Relaxed structures from a DFT study of an adlayer of CH3O on Al-terminated Al3Ti(110)

They can include metastable forms and reference structures, such as a clean host or a free molecule. Learned potentials proposed many of the starting structures, and made any amorphous part.

A slab (Al66C15H45O15Ti18), relaxed in rev-vdW-DF2 with the first 48 atoms held:
159
Lattice="10.842 0 0 -2.7105 12.9145 0 0 0 25" pbc="T T F"
Al 1.355 2.152 6
Al 4.066 2.152 6
Al 6.776 2.152 6
Al 9.487 2.152 6
Al -1.355 6.457 6
Al 1.355 6.457 6
Al 4.066 6.457 6
Al 6.776 6.457 6
Al -1.355 10.762 6
Al 1.355 10.762 6
Al 4.066 10.762 6
Al 6.776 10.762 6
Al 0 0 7.355
Ti 2.711 0 7.355
Al 5.421 0 7.355
Ti 8.132 0 7.355
Ti 0 4.305 7.355
Al 2.71 4.305 7.355
Ti 5.421 4.305 7.355
Al 8.132 4.305 7.355
Al 0 8.61 7.355
Ti 2.711 8.61 7.355
Al 5.421 8.61 7.355
Ti 8.131 8.61 7.355
Al 1.355 2.152 8.71
Al 4.066 2.152 8.71
Al 6.776 2.152 8.71
Al 9.487 2.152 8.71
Al -1.355 6.457 8.71
Al 1.355 6.457 8.71
Al 4.066 6.457 8.71
Al 6.776 6.457 8.71
Al -1.355 10.762 8.71
Al 1.355 10.762 8.71
Al 4.066 10.762 8.71
Al 6.776 10.762 8.71
Ti 0 0 10.066
Al 2.711 0 10.066
Ti 5.421 0 10.066
Al 8.132 0 10.066
Al 0 4.305 10.066
Ti 2.71 4.305 10.066
Al 5.421 4.305 10.066
Ti 8.132 4.305 10.066
Ti 0 8.61 10.066
Al 2.711 8.61 10.066
Ti 5.421 8.61 10.066
Al 8.131 8.61 10.066
Al 1.321 2.118 11.431
Al 4.025 2.169 11.422
Al 6.73 2.162 11.394
Al 9.45 2.163 11.382
Al 4.061 6.434 11.406
Al -1.337 10.765 11.406
Al 4.096 10.788 11.389
Al -1.347 6.419 11.455
Al 1.372 6.449 11.502
Al 6.772 6.43 11.474
Al 1.373 10.785 11.512
Al 6.779 10.752 11.541
Ti 8.108 0.066 12.616
Ti 5.36 4.324 12.749
Ti 8.138 8.505 12.749
Ti -0.016 12.899 12.724
Al 5.438 0.026 12.821
Al 2.687 4.213 12.841
Al 8.064 4.233 12.788
Ti -0.049 4.284 12.818
Al -0.013 8.637 12.805
Al 5.359 8.552 12.752
Ti 2.674 8.65 12.805
Al 8.126 12.822 12.825
Al 4.133 10.822 14.033
Al 9.487 1.962 14.124
Al 3.67 6.438 14.079
Al -1.518 10.69 14.113
Al 1.378 1.99 14.217
Al 4.05 2.026 14.219
Al 6.811 2.13 14.15
Al -1.313 6.731 14.481
O -0.256 5.209 14.599
Al 6.861 7.049 14.634
Al 1.693 10.341 14.696
O 5.372 5.917 14.846
Al 6.957 9.711 14.806
O 0.096 11.237 15.016
Al 1.611 7.782 15.151
O 5.564 10.849 15.237
O -0.019 1.72 15.503
O 5.464 2.03 15.501
O 8.178 2.203 15.497
O 2.923 11.488 15.5
H 6.829 12.468 15.513
O 2.702 2.291 15.573
H 5.092 12.829 15.63
H 1.394 4.581 15.657
C 0.316 4.71 15.81
O 8.137 6.24 15.767
O -0.148 7.447 15.806
O 8.258 10.64 15.804
H 8.419 4.204 15.939
H 4.432 4.414 15.896
O 2.707 6.5 15.902
C 5.867 12.095 15.88
H 6.208 4.404 15.966
C 5.325 5.044 15.99
O 6.454 8.351 16.011
H 0.901 12.841 16.035
H -0.132 3.749 16.056
C 0.059 12.146 16.128
H -0.876 12.71 16.079
H 8.96 8.428 16.349
O 1.811 9.169 16.368
C 8.275 3.252 16.459
H 4.419 8.386 16.474
H -0.407 9.383 16.517
H 0.142 5.419 16.63
C -0.829 8.384 16.639
C -0.137 1.36 16.874
C 5.593 1.704 16.878
H 5.287 5.627 16.921
C 3.214 11.451 16.898
C 2.672 2.585 16.96
C 5.404 8.426 16.97
H 5.905 11.949 16.971
H 0.579 0.571 17.141
H 9.69 1.001 17.085
H 6.59 1.288 17.07
H 7.362 3.299 17.066
H 0.124 11.596 17.083
H 4.836 0.973 17.189
H 9.105 3.079 17.154
H 1.794 3.192 17.215
C 8.133 6.19 17.199
H 3.751 10.534 17.164
C 8.272 10.699 17.232
H 3.832 12.304 17.177
H 3.566 3.146 17.259
C 2.732 6.132 17.285
H 3.091 5.106 17.411
H 0.061 2.223 17.532
H 5.474 2.607 17.505
H 5.476 9.371 17.535
H 2.289 11.509 17.486
H 2.64 1.658 17.562
H 7.442 5.414 17.558
H 9.141 5.949 17.569
H 7.818 7.156 17.619
H 7.667 9.876 17.647
H -1.551 10.597 17.628
H 7.861 11.65 17.598
H 1.719 6.185 17.712
H 5.491 7.593 17.689
H -0.757 8.082 17.695
C 1.717 9.102 17.79
H 3.386 6.807 17.86
H 1.251 8.163 18.114
H 1.108 9.928 18.196
H 2.717 9.157 18.25

A slab (Al66C15H45O15Ti18), relaxed in rev-vdW-DF2 with the first 48 atoms held:
159
Lattice="10.842 0 0 -2.7105 12.9145 0 0 0 25" pbc="T T F"
Al 1.355 2.152 6
Al 4.066 2.152 6
Al 6.776 2.152 6
Al 9.487 2.152 6
Al -1.355 6.457 6
Al 1.355 6.457 6
Al 4.066 6.457 6
Al 6.776 6.457 6
Al -1.355 10.762 6
Al 1.355 10.762 6
Al 4.066 10.762 6
Al 6.776 10.762 6
Al 0 0 7.355
Ti 2.711 0 7.355
Al 5.421 0 7.355
Ti 8.132 0 7.355
Ti 0 4.305 7.355
Al 2.71 4.305 7.355
Ti 5.421 4.305 7.355
Al 8.132 4.305 7.355
Al 0 8.61 7.355
Ti 2.711 8.61 7.355
Al 5.421 8.61 7.355
Ti 8.131 8.61 7.355
Al 1.355 2.152 8.71
Al 4.066 2.152 8.71
Al 6.776 2.152 8.71
Al 9.487 2.152 8.71
Al -1.355 6.457 8.71
Al 1.355 6.457 8.71
Al 4.066 6.457 8.71
Al 6.776 6.457 8.71
Al -1.355 10.762 8.71
Al 1.355 10.762 8.71
Al 4.066 10.762 8.71
Al 6.776 10.762 8.71
Ti 0 0 10.066
Al 2.711 0 10.066
Ti 5.421 0 10.066
Al 8.132 0 10.066
Al 0 4.305 10.066
Ti 2.71 4.305 10.066
Al 5.421 4.305 10.066
Ti 8.132 4.305 10.066
Ti 0 8.61 10.066
Al 2.711 8.61 10.066
Ti 5.421 8.61 10.066
Al 8.131 8.61 10.066
Al 1.322 2.136 11.41
Al 4.03 2.168 11.429
Al 6.747 2.172 11.406
Al 9.456 2.159 11.377
Al -1.35 6.431 11.434
Al 4.064 6.429 11.364
Al -1.329 10.76 11.409
Al 4.1 10.802 11.395
Al 6.771 6.423 11.461
Al 1.372 6.455 11.48
Al 1.38 10.779 11.538
Al 6.785 10.748 11.559
Ti 8.119 0.06 12.689
Al 5.359 8.48 12.725
Ti -0.021 12.904 12.731
Al 5.431 0.065 12.829
Al 2.685 4.215 12.837
Ti 5.359 4.328 12.753
Al 8.063 4.302 12.796
Ti -0.047 4.361 12.825
Ti 8.13 8.483 12.77
Al -0.025 8.623 12.827
Ti 2.648 8.597 12.827
Al -2.682 12.885 12.765
Al 3.698 6.431 13.949
Al 9.446 2.127 14.043
Al 4.053 10.617 13.978
Al -1.586 10.723 14.098
Al 1.38 2.061 14.151
Al 6.742 2.229 14.178
Al 4.047 2.039 14.257
O -0.216 5.3 14.608
Al -1.303 6.807 14.555
H 6.624 12.381 14.568
Al 6.842 6.988 14.663
Al 1.61 10.294 14.695
Al 6.927 9.634 14.833
O 5.325 5.897 14.871
H 4.845 12.71 14.852
O 0.048 11.268 14.978
O 5.476 10.733 15.19
C 5.741 12.14 15.204
O 2.903 11.479 15.343
O -0.051 1.892 15.37
Al 1.708 7.739 15.375
O 8.152 2.205 15.467
O 5.43 2.05 15.571
O 2.655 2.264 15.568
H 1.454 4.717 15.677
C 0.369 4.808 15.824
O 8.142 6.224 15.797
O 8.149 10.655 15.818
O -0.163 7.535 15.874
H 8.54 4.17 15.98
H 4.253 4.53 15.977
O 6.415 8.302 16.034
H -0.053 3.834 16.067
H 6.029 4.434 16.148
C 5.176 5.115 16.074
C 0.072 12.122 16.137
H -0.81 12.762 16.124
H 0.963 12.757 16.078
H 8.126 12.886 16.13
H 5.945 12.488 16.219
O 1.74 9.316 16.377
C -0.144 1 16.479
C 8.325 3.213 16.466
O 2.624 6.651 16.461
H 8.927 8.438 16.478
H 0.179 5.51 16.644
H 4.421 8.194 16.655
H -0.478 9.441 16.676
C 3.298 11.595 16.711
C -0.856 8.418 16.754
H 3.975 12.447 16.825
H 9.706 1.084 16.943
C 2.568 2.633 16.937
C 5.524 1.818 16.97
H 5.107 5.769 16.954
H 9.151 2.95 17.146
H 7.418 3.312 17.075
C 5.426 8.394 17.062
H 3.817 10.692 17.05
H 0.091 11.516 17.059
H 0.612 1.24 17.238
H 6.516 1.422 17.222
H 1.599 3.101 17.155
H 3.356 3.347 17.206
C 8.118 6.156 17.23
C 8.034 10.785 17.237
H 4.766 1.096 17.305
H 2.426 11.772 17.352
H 5.372 2.757 17.534
H 5.445 9.402 17.505
H 7.101 11.313 17.505
H 2.681 1.744 17.587
H 7.399 5.397 17.567
H 9.114 5.882 17.608
H 7.824 7.123 17.66
H 8.003 9.793 17.718
H -1.961 11.347 17.655
C 2.529 6.249 17.801
H -0.761 8.073 17.798
C 1.749 9.33 17.803
H 2.915 5.222 17.932
H 5.642 7.663 17.86
H 1.486 6.248 18.177
H 1.239 8.447 18.207
H 2.783 9.325 18.186
H 1.237 10.221 18.199
H 3.121 6.905 18.471

A slab (Al66C18H54O18Ti18), relaxed in rev-vdW-DF2 with the first 48 atoms held:
174
Lattice="10.842 0 0 -2.7105 12.9145 0 0 0 25" pbc="T T F"
Al 1.355 2.152 6
Al 4.066 2.152 6
Al 6.776 2.152 6
Al 9.487 2.152 6
Al -1.355 6.457 6
Al 1.355 6.457 6
Al 4.066 6.457 6
Al 6.776 6.457 6
Al -1.355 10.762 6
Al 1.355 10.762 6
Al 4.066 10.762 6
Al 6.776 10.762 6
Al 0 0 7.355
Ti 2.711 0 7.355
Al 5.421 0 7.355
Ti 8.132 0 7.355
Ti 0 4.305 7.355
Al 2.71 4.305 7.355
Ti 5.421 4.305 7.355
Al 8.132 4.305 7.355
Al 0 8.61 7.355
Ti 2.711 8.61 7.355
Al 5.421 8.61 7.355
Ti 8.131 8.61 7.355
Al 1.355 2.152 8.71
Al 4.066 2.152 8.71
Al 6.776 2.152 8.71
Al 9.487 2.152 8.71
Al -1.355 6.457 8.71
Al 1.355 6.457 8.71
Al 4.066 6.457 8.71
Al 6.776 6.457 8.71
Al -1.355 10.762 8.71
Al 1.355 10.762 8.71
Al 4.066 10.762 8.71
Al 6.776 10.762 8.71
Ti 0 0 10.066
Al 2.711 0 10.066
Ti 5.421 0 10.066
Al 8.132 0 10.066
Al 0 4.305 10.066
Ti 2.71 4.305 10.066
Al 5.421 4.305 10.066
Ti 8.132 4.305 10.066
Ti 0 8.61 10.066
Al 2.711 8.61 10.066
Ti 5.421 8.61 10.066
Al 8.131 8.61 10.066
Al 1.336 2.14 11.391
Al 6.757 2.141 11.391
Al 4.046 6.445 11.391
Al 9.468 6.445 11.391
Al 1.336 10.75 11.391
Al 6.757 10.75 11.391
Al 4.059 2.173 11.487
Al 9.48 2.173 11.487
Al 1.348 6.478 11.487
Al 6.769 6.478 11.487
Al -1.362 10.783 11.486
Al 4.059 10.783 11.487
Ti 2.647 0.048 12.748
Ti 8.067 0.049 12.748
Ti -0.064 4.353 12.747
Ti 5.357 4.353 12.747
Ti 2.646 8.658 12.747
Ti 8.067 8.658 12.747
Al 5.378 0.012 12.804
Al 10.799 0.011 12.803
Al 2.667 4.316 12.804
Al 8.088 4.316 12.803
Al -0.043 8.621 12.803
Al 5.378 8.621 12.804
Al 1.2 2.178 14.034
Al 6.621 2.178 14.034
Al 3.91 6.483 14.034
Al 9.332 6.483 14.034
Al 1.201 10.787 14.034
Al 6.621 10.788 14.034
O 2.899 1.496 14.681
O 8.32 1.495 14.68
O 0.188 5.801 14.681
O 5.609 5.8 14.682
O 2.899 10.104 14.682
O 8.32 10.105 14.681
Al 4.021 3.005 14.853
Al 9.442 3.004 14.852
Al 1.31 7.31 14.853
Al 6.731 7.309 14.853
Al -1.4 11.614 14.853
Al 4.021 11.614 14.853
O 0.156 2.167 15.576
O 5.577 2.167 15.576
O 2.866 6.472 15.576
O 8.288 6.472 15.576
O 0.156 10.777 15.576
O 5.578 10.777 15.576
H 4.032 0.087 15.711
H 9.453 0.088 15.711
H 1.321 4.393 15.711
H 6.743 4.392 15.712
H -1.389 8.698 15.711
H 4.033 8.696 15.712
C 3.172 0.739 15.892
C 8.593 0.739 15.891
C 0.461 5.044 15.892
C 5.883 5.043 15.892
C 3.173 9.348 15.893
C 8.592 9.349 15.891
H 2.276 0.187 16.175
H 7.697 0.187 16.175
H -0.435 4.492 16.174
H 4.987 4.492 16.177
H 2.277 8.797 16.177
H 7.696 8.797 16.174
O 3.241 3.558 16.384
O 8.662 3.558 16.382
O 0.531 7.863 16.384
O 5.952 7.862 16.383
O -2.18 12.168 16.383
O 3.242 12.168 16.383
H 3.405 1.426 16.708
H 8.825 1.426 16.707
H 0.693 5.731 16.708
H 6.116 5.731 16.708
H -2.017 10.036 16.707
H 3.406 10.035 16.708
C 0.479 2.167 16.967
C 5.9 2.167 16.967
C 3.189 6.471 16.968
C 8.611 6.472 16.968
C 0.479 10.776 16.968
C 5.9 10.777 16.968
H 1.449 1.706 17.134
H 6.87 1.705 17.134
H -1.261 6.011 17.134
H 4.159 6.01 17.134
H 1.449 10.315 17.134
H 6.87 10.316 17.134
H 0.518 3.193 17.355
H 5.939 3.192 17.356
H 3.228 7.497 17.356
H 8.65 7.499 17.355
H 0.518 11.802 17.356
H 5.94 11.803 17.355
H -0.277 1.611 17.529
H 5.144 1.611 17.528
H 2.433 5.915 17.528
H 7.854 5.917 17.529
H -0.277 10.219 17.528
H 5.144 10.222 17.529
C 3.26 3.537 17.775
C 8.681 3.538 17.774
C 0.55 7.842 17.776
C 5.97 7.842 17.774
C -2.161 12.147 17.775
C 3.26 12.147 17.775
H 3.297 2.512 18.205
H 8.717 2.513 18.204
H 2.347 4.006 18.188
H 7.767 4.008 18.186
H 4.123 4.087 18.205
H 9.543 4.088 18.203
H 0.587 6.817 18.205
H 6.007 6.818 18.205
H -0.364 8.311 18.188
H 5.057 8.312 18.186
H 1.412 8.392 18.205
H 6.832 8.393 18.204
H -2.124 11.123 18.205
H 3.297 11.122 18.205
H 2.346 12.616 18.187
H 7.768 12.617 18.187
H -1.298 12.697 18.204
H 4.122 12.697 18.205

A slab (Al66C18H54O18Ti18), relaxed in rev-vdW-DF2 with the first 48 atoms held:
174
Lattice="10.842 0 0 -2.7105 12.9145 0 0 0 25" pbc="T T F"
Al 1.355 2.152 6
Al 4.066 2.152 6
Al 6.776 2.152 6
Al 9.487 2.152 6
Al -1.355 6.457 6
Al 1.355 6.457 6
Al 4.066 6.457 6
Al 6.776 6.457 6
Al -1.355 10.762 6
Al 1.355 10.762 6
Al 4.066 10.762 6
Al 6.776 10.762 6
Al 0 0 7.355
Ti 2.711 0 7.355
Al 5.421 0 7.355
Ti 8.132 0 7.355
Ti 0 4.305 7.355
Al 2.71 4.305 7.355
Ti 5.421 4.305 7.355
Al 8.132 4.305 7.355
Al 0 8.61 7.355
Ti 2.711 8.61 7.355
Al 5.421 8.61 7.355
Ti 8.131 8.61 7.355
Al 1.355 2.152 8.71
Al 4.066 2.152 8.71
Al 6.776 2.152 8.71
Al 9.487 2.152 8.71
Al -1.355 6.457 8.71
Al 1.355 6.457 8.71
Al 4.066 6.457 8.71
Al 6.776 6.457 8.71
Al -1.355 10.762 8.71
Al 1.355 10.762 8.71
Al 4.066 10.762 8.71
Al 6.776 10.762 8.71
Ti 0 0 10.066
Al 2.711 0 10.066
Ti 5.421 0 10.066
Al 8.132 0 10.066
Al 0 4.305 10.066
Ti 2.71 4.305 10.066
Al 5.421 4.305 10.066
Ti 8.132 4.305 10.066
Ti 0 8.61 10.066
Al 2.711 8.61 10.066
Ti 5.421 8.61 10.066
Al 8.131 8.61 10.066
Al 1.337 2.141 11.39
Al 6.758 2.141 11.391
Al 4.047 6.445 11.391
Al 9.468 6.445 11.39
Al 1.337 10.75 11.39
Al 6.758 10.75 11.39
Al 4.059 2.174 11.486
Al 9.48 2.174 11.486
Al 1.348 6.479 11.486
Al 6.77 6.479 11.486
Al -1.361 10.784 11.487
Al 4.06 10.783 11.486
Ti 2.648 0.049 12.748
Ti 8.069 0.049 12.748
Ti -0.063 4.354 12.748
Ti 5.358 4.354 12.748
Ti 2.647 8.657 12.747
Ti 8.068 8.658 12.748
Al 5.379 0.012 12.804
Al 10.8 0.012 12.803
Al 2.668 4.318 12.804
Al 8.089 4.317 12.804
Al -0.043 8.621 12.804
Al 5.378 8.622 12.804
Al 1.201 2.179 14.033
Al 6.622 2.179 14.034
Al 3.91 6.485 14.035
Al 9.333 6.484 14.034
Al 1.201 10.788 14.033
Al 6.621 10.788 14.034
O 2.9 1.495 14.681
O 8.321 1.497 14.681
O 0.189 5.802 14.682
O 5.609 5.801 14.681
O 2.899 10.107 14.683
O 8.32 10.105 14.682
Al 4.021 3.005 14.853
Al 9.443 3.006 14.853
Al 1.314 7.31 14.853
Al 6.733 7.31 14.852
Al -1.399 11.614 14.852
Al 4.022 11.615 14.853
O 0.157 2.168 15.576
O 5.578 2.167 15.576
O 2.869 6.473 15.579
O 8.288 6.472 15.576
O 0.156 10.778 15.575
O 5.578 10.778 15.576
H 4.036 0.089 15.71
H 9.457 0.091 15.711
H 1.323 4.396 15.713
H 6.742 4.394 15.712
H -1.388 8.698 15.712
H 4.035 8.7 15.71
C 3.174 0.738 15.89
C 8.595 0.74 15.891
C 0.461 5.045 15.893
C 5.881 5.044 15.892
C 3.173 9.349 15.892
C 8.593 9.348 15.892
H 2.279 0.185 16.173
H 7.699 0.186 16.173
H -0.434 4.492 16.175
H 4.985 4.493 16.174
H 2.279 8.795 16.174
H 7.697 8.797 16.175
O 3.242 3.557 16.385
O 8.663 3.559 16.384
O 0.533 7.864 16.383
O 5.954 7.864 16.383
O -2.179 12.169 16.382
O 3.244 12.169 16.384
H 3.404 1.425 16.708
H 8.824 1.427 16.708
H 0.691 5.733 16.709
H 6.112 5.732 16.708
H -2.017 10.036 16.709
H 3.404 10.035 16.71
C 0.48 2.167 16.967
C 5.901 2.167 16.968
C 3.19 6.472 16.971
C 8.611 6.471 16.968
C 0.481 10.778 16.967
C 5.901 10.778 16.968
H 1.45 1.705 17.133
H 6.871 1.706 17.133
H -1.261 6.011 17.134
H 4.16 6.01 17.138
H 1.451 10.318 17.132
H 6.873 10.319 17.133
H 0.521 3.192 17.357
H 5.94 3.192 17.356
H 3.23 7.497 17.36
H 8.649 7.496 17.357
H 0.52 11.803 17.356
H 5.939 11.803 17.357
H -0.276 1.611 17.528
H 5.145 1.611 17.528
H 2.433 5.916 17.531
H 7.855 5.914 17.528
H -0.276 10.221 17.527
H 5.147 10.22 17.529
C 3.261 3.536 17.776
C 8.683 3.537 17.776
C 0.55 7.844 17.775
C 5.974 7.844 17.775
C -2.159 12.147 17.774
C 3.263 12.147 17.776
H 3.301 2.511 18.206
H 8.724 2.512 18.204
H 2.347 4.002 18.189
H 7.767 4.002 18.189
H 4.123 4.088 18.206
H 9.543 4.09 18.205
H 0.592 6.819 18.205
H 6.016 6.819 18.205
H -0.366 8.309 18.187
H 5.058 8.308 18.189
H 1.41 8.398 18.206
H 6.834 8.398 18.204
H -2.118 11.122 18.203
H 3.305 11.122 18.206
H 2.347 12.611 18.189
H 7.768 12.612 18.188
H -1.298 12.7 18.204
H 4.123 12.701 18.206

A slab (Al66C18H54O18Ti18), relaxed in rev-vdW-DF2 with the first 48 atoms held:
174
Lattice="10.842 0 0 -2.7105 12.9145 0 0 0 25" pbc="T T F"
Al 1.355 2.152 6
Al 4.066 2.152 6
Al 6.776 2.152 6
Al 9.487 2.152 6
Al -1.355 6.457 6
Al 1.355 6.457 6
Al 4.066 6.457 6
Al 6.776 6.457 6
Al -1.355 10.762 6
Al 1.355 10.762 6
Al 4.066 10.762 6
Al 6.776 10.762 6
Al 0 0 7.355
Ti 2.711 0 7.355
Al 5.421 0 7.355
Ti 8.132 0 7.355
Ti 0 4.305 7.355
Al 2.71 4.305 7.355
Ti 5.421 4.305 7.355
Al 8.132 4.305 7.355
Al 0 8.61 7.355
Ti 2.711 8.61 7.355
Al 5.421 8.61 7.355
Ti 8.131 8.61 7.355
Al 1.355 2.152 8.71
Al 4.066 2.152 8.71
Al 6.776 2.152 8.71
Al 9.487 2.152 8.71
Al -1.355 6.457 8.71
Al 1.355 6.457 8.71
Al 4.066 6.457 8.71
Al 6.776 6.457 8.71
Al -1.355 10.762 8.71
Al 1.355 10.762 8.71
Al 4.066 10.762 8.71
Al 6.776 10.762 8.71
Ti 0 0 10.066
Al 2.711 0 10.066
Ti 5.421 0 10.066
Al 8.132 0 10.066
Al 0 4.305 10.066
Ti 2.71 4.305 10.066
Al 5.421 4.305 10.066
Ti 8.132 4.305 10.066
Ti 0 8.61 10.066
Al 2.711 8.61 10.066
Ti 5.421 8.61 10.066
Al 8.131 8.61 10.066
Al 1.348 2.143 11.394
Al 6.787 2.147 11.404
Al 9.473 6.429 11.374
Al 6.754 6.471 11.418
Al 1.342 10.743 11.376
Al 6.759 10.759 11.371
Al 4.096 2.17 11.521
Al 9.484 2.156 11.494
Al 1.359 6.467 11.482
Al 4.05 6.466 11.546
Al -1.346 10.791 11.453
Al 4.055 10.78 11.45
Ti 2.645 0.026 12.738
Ti -0.058 4.324 12.737
Al 5.422 8.698 12.741
Ti 8.142 8.717 12.7
Al 2.691 4.238 12.808
Ti 5.426 4.353 12.823
Al 0.013 8.617 12.788
Ti 2.668 8.668 12.752
Al 2.655 12.84 12.797
Ti 5.351 12.902 12.762
Al 8.082 12.913 12.801
Al 8.091 4.347 12.869
Al 6.566 2.024 14.034
Al 1.21 2.141 14.04
Al -1.337 6.526 13.985
Al 1.173 10.771 14.018
Al 6.579 10.789 14.043
Al 6.887 6.79 14.139
Al 4.158 6.348 14.351
O 0.264 5.713 14.628
O 8.307 10.08 14.574
O 8.276 1.421 14.719
O 2.876 1.516 14.734
O 2.862 10.079 14.668
Al 9.41 2.928 14.843
Al 1.365 7.24 14.817
Al -1.409 11.582 14.822
Al 4.057 11.524 14.884
Al 3.949 3.085 15.029
O 4.987 4.665 15.056
O 8.37 6.42 15.45
O 5.54 7.231 15.438
O 5.465 2.045 15.542
O 0.128 2.101 15.557
O 2.82 6.363 15.637
H 3.875 8.559 15.576
H -1.41 8.685 15.618
O 5.595 10.596 15.649
O 0.119 10.711 15.553
H 3.951 0.024 15.694
H 9.449 0.034 15.74
C 8.496 9.243 15.735
H 1.285 4.314 15.766
H 7.644 8.572 15.783
C 3.094 9.266 15.842
C 3.101 0.684 15.894
C 8.569 0.66 15.922
H 6.685 3.819 15.932
C 0.423 4.979 15.866
H 6.604 5.53 16.015
H 2.188 0.134 16.127
H -0.502 4.448 16.092
C 5.994 4.646 16.073
H 2.166 8.779 16.147
H 7.691 0.077 16.203
O 0.481 7.786 16.317
O 8.688 3.469 16.401
O -2.237 12.043 16.361
O 3.255 12.009 16.434
O 3.187 3.428 16.611
H 8.551 9.864 16.635
H 8.772 1.349 16.746
H 0.592 5.682 16.68
H 3.426 9.893 16.672
H 3.319 1.313 16.759
C 5.664 7.543 16.831
C 5.761 1.881 16.942
C 8.578 6.452 16.859
C 0.421 10.715 16.948
C 0.424 2.11 16.956
C 3.021 6.234 17.049
H 6.555 8.146 17.009
C 5.907 10.656 17.043
H 6.807 1.613 17.078
H 1.403 1.676 17.139
H 5.513 4.6 17.061
H 9.53 5.993 17.116
H 1.385 10.247 17.133
H 3.964 5.726 17.241
H 8.588 7.485 17.24
H 4.802 8.125 17.165
H 6.876 10.199 17.243
H 0.429 3.136 17.346
H 0.468 11.742 17.334
H 5.128 1.1 17.354
H 7.783 5.904 17.378
H 5.946 11.693 17.397
H 10.513 1.535 17.502
H 5.573 2.803 17.494
H 2.226 5.635 17.498
H 5.733 6.647 17.462
H 3.029 7.224 17.526
H -0.353 10.171 17.496
H 5.148 10.122 17.628
C 0.477 7.788 17.711
C 8.636 3.488 17.787
C 3.273 11.944 17.825
C -2.184 12.059 17.752
C 3.188 3.339 17.992
H 7.684 3.931 18.142
H -0.444 8.261 18.101
H 1.329 8.349 18.148
H -1.318 12.626 18.149
H 8.692 2.476 18.248
H 9.457 4.082 18.241
H 0.511 6.772 18.161
H 3.354 10.909 18.222
H -2.125 11.043 18.2
H 7.751 12.53 18.175
H 2.337 12.35 18.255
H 4.106 12.523 18.276
H 3.279 2.295 18.371
H 2.247 3.738 18.422
H 4.014 3.91 18.47
